Relaxed structures: P-6m2 NbN(10-10) on Fm-3m Na2Te(110)

9 cells of NbN(10-10) on 2 of Na2Te(110), with [1-219] along [1-1-2]; the film is strained by +0.0% and −3.2% in the plane and +0.8% along its normal. The learned potential PET-MAD placed the film on the substrate, for up to three pairs of terminations. DFT then relaxed up to 6 Å on each side of the interface, with the rest of the substrate held and the rest of the film rigid, and the same atoms of each slab alone.

The interface (45 N, 32 Na, 45 Nb and 16 Te atoms), relaxed in r2SCAN+rVV10:
138
Lattice="5.1078 7.2235 0 -5.1078 7.2235 0 0 0 44.8" pbc="T T F"
Te -2.543 3.611 6.8
Te -2.543 10.834 6.8
Na 0.009 1.986 6.862
Na 0.009 5.235 6.867
Na 0.009 9.209 6.862
Na 0.009 12.459 6.867
Te -0.001 0.002 9.241
Te -0.001 7.226 9.241
Na -2.555 5.4 9.305
Na 2.553 5.401 9.305
Na -2.553 9.046 9.308
Na 2.555 9.046 9.308
Na 0 1.806 11.849
Te -2.554 3.612 11.849
Te 2.554 3.612 11.849
Na 0 5.418 11.849
Na 0 9.029 11.849
Na 0 12.641 11.849
Te 0 0 14.402
Na -2.554 5.418 14.402
Na 2.554 5.418 14.402
Te 0 7.223 14.402
Na -2.554 9.029 14.402
Na 2.554 9.029 14.402
Na 0 1.806 16.956
Te -2.554 3.612 16.956
Te 2.554 3.612 16.956
Na 0 5.418 16.956
Na 0 9.029 16.956
Na 0 12.641 16.956
Te 0 0 19.51
Na -2.554 5.418 19.51
Na 2.554 5.418 19.51
Te 0 7.223 19.51
Na -2.554 9.029 19.51
Na 2.554 9.029 19.51
Na -0.032 5.341 21.871
Na 0 9.103 21.873
Na -0.021 1.912 22.064
Te 2.538 3.613 22.09
Te 2.538 10.831 22.11
Na -0.005 12.532 22.062
Te -0.042 7.222 24.061
Na 2.274 5.408 24.668
Na -2.358 9.033 24.668
Na -2.35 5.425 24.752
Te 5.061 7.222 24.828
Na 2.272 9.017 24.75
N 5.058 7.222 26.957
N 3.337 9.631 27.03
N 1.67 12.036 27.03
N 0.518 4.011 27.07
N 2.781 5.612 27.055
N -1.215 6.4 27.12
N 1.114 8.044 27.121
N -2.881 8.831 27.054
N -0.619 10.432 27.071
Nb 0.233 2.041 27.695
Nb 2.503 3.61 27.734
Nb -1.465 4.406 27.742
Nb 0.792 6.02 27.712
Nb -3.141 6.814 27.732
Nb 3.04 7.63 27.732
Nb -0.893 8.423 27.713
Nb 1.364 10.038 27.741
Nb -0.334 12.403 27.696
N 1.366 2.806 29.447
N 4.21 8.424 29.425
N -1.467 11.637 29.447
N 0.797 13.243 29.425
N -0.331 5.214 29.458
N 1.936 6.817 29.454
N -2.037 7.626 29.454
N 0.23 9.229 29.458
N 2.503 10.834 29.459
Nb -0.616 3.204 30.307
Nb 1.652 4.813 30.31
Nb -2.323 5.619 30.311
Nb 3.924 6.418 30.3
Nb -0.05 7.222 30.31
Nb -4.024 8.025 30.3
Nb 2.222 8.824 30.312
Nb -1.753 9.63 30.31
Nb 0.515 11.239 30.307
N 0.518 4.011 32.025
N 2.788 5.616 32.025
N -1.185 6.419 32.025
N 5.058 7.221 32.025
N 1.085 8.024 32.025
N -2.887 8.827 32.025
N 3.355 9.629 32.025
N -0.617 10.432 32.025
N 1.653 12.037 32.025
Nb 0.232 2.005 32.886
Nb 2.502 3.61 32.886
Nb -1.47 4.413 32.886
Nb 0.8 6.018 32.886
Nb -3.173 6.821 32.886
Nb 3.07 7.623 32.886
Nb -0.903 8.426 32.886
Nb 1.367 10.031 32.886
Nb -0.335 12.439 32.886
N 1.367 2.808 34.603
N -0.336 5.216 34.603
N 1.934 6.822 34.603
N -2.038 7.624 34.603
N 4.204 8.427 34.603
N 0.232 9.229 34.603
N 2.502 10.835 34.603
N -1.471 11.637 34.603
N 0.799 13.242 34.603
Nb -0.619 3.209 35.468
Nb 1.651 4.814 35.468
Nb -2.322 5.617 35.468
Nb 3.921 6.419 35.468
Nb -0.052 7.222 35.468
Nb -4.024 8.025 35.468
Nb 2.218 8.827 35.468
Nb -1.754 9.63 35.468
Nb 0.516 11.235 35.468
N 0.516 4.011 37.162
N 2.786 5.616 37.162
N -1.187 6.419 37.162
N 5.056 7.222 37.162
N 1.084 8.024 37.162
N -2.889 8.827 37.162
N 3.354 9.63 37.162
N -0.619 10.432 37.162
N 1.651 12.037 37.162
Nb 0.235 2.008 38.028
Nb 2.506 3.614 38.028
Nb -1.467 4.416 38.028
Nb 0.803 6.021 38.028
Nb -3.17 6.824 38.028
Nb 3.073 7.627 38.028
Nb -0.9 8.429 38.028
Nb 1.371 10.034 38.028
Nb -0.332 12.442 38.028

The strained slab of P-6m2 NbN(10-10) alone (45 N and 45 Nb atoms), relaxed in r2SCAN+rVV10:
90
Lattice="5.1078 7.2235 0 -5.1078 7.2235 0 0 0 24" pbc="T T F"
N 0.513 4.012 6.515
N 2.783 5.617 6.516
N -1.189 6.42 6.516
N 5.054 7.222 6.516
N 1.081 8.025 6.515
N -2.892 8.828 6.515
N 3.351 9.63 6.515
N -0.622 10.433 6.515
N 1.648 12.038 6.515
Nb 0.229 2.006 7.135
Nb 2.5 3.611 7.135
Nb -1.473 4.414 7.135
Nb 0.797 6.019 7.135
Nb -3.176 6.822 7.135
Nb 3.067 7.624 7.135
Nb -0.906 8.427 7.135
Nb 1.364 10.032 7.135
Nb -0.338 12.44 7.135
N 1.364 2.809 8.896
N -0.338 5.217 8.896
N 1.932 6.822 8.896
N -2.041 7.625 8.896
N 4.202 8.428 8.896
N 0.229 9.23 8.896
N 2.5 10.835 8.896
N -1.473 11.638 8.896
N 0.797 13.243 8.896
Nb -0.622 3.21 9.757
Nb 1.648 4.815 9.757
Nb -2.324 5.618 9.757
Nb 3.919 6.421 9.757
Nb -0.054 7.223 9.757
Nb -4.027 8.026 9.757
Nb 2.216 8.828 9.757
Nb -1.757 9.631 9.758
Nb 0.513 11.236 9.757
N 0.513 4.015 11.483
N 2.783 5.62 11.483
N -1.19 6.422 11.483
N 5.053 7.225 11.483
N 1.08 8.028 11.483
N -2.893 8.83 11.483
N 3.35 9.633 11.483
N -0.622 10.435 11.483
N 1.648 12.041 11.483
Nb 0.227 2.009 12.344
Nb 2.497 3.614 12.344
Nb -1.475 4.416 12.344
Nb 0.795 6.022 12.344
Nb -3.178 6.824 12.344
Nb 3.065 7.627 12.344
Nb -0.908 8.429 12.344
Nb 1.362 10.035 12.344
Nb -0.34 12.443 12.344
N 1.362 2.812 14.061
N -0.341 5.22 14.061
N 1.929 6.825 14.061
N -2.044 7.628 14.061
N 4.199 8.43 14.061
N 0.227 9.233 14.061
N 2.497 10.838 14.061
N -1.476 11.641 14.061
N 0.794 13.246 14.061
Nb -0.624 3.213 14.926
Nb 1.646 4.818 14.926
Nb -2.327 5.62 14.926
Nb 3.916 6.423 14.926
Nb -0.057 7.226 14.926
Nb -4.029 8.028 14.926
Nb 2.213 8.831 14.926
Nb -1.759 9.633 14.926
Nb 0.511 11.239 14.926
N 0.511 4.015 16.62
N 2.781 5.62 16.62
N -1.192 6.423 16.62
N 5.051 7.225 16.62
N 1.078 8.028 16.62
N -2.894 8.83 16.62
N 3.349 9.633 16.62
N -0.624 10.436 16.62
N 1.646 12.041 16.62
Nb 0.23 2.012 17.486
Nb 2.5 3.617 17.486
Nb -1.472 4.42 17.486
Nb 0.798 6.025 17.486
Nb -3.175 6.827 17.486
Nb 3.068 7.63 17.486
Nb -0.905 8.433 17.486
Nb 1.366 10.038 17.486
Nb -0.337 12.446 17.486
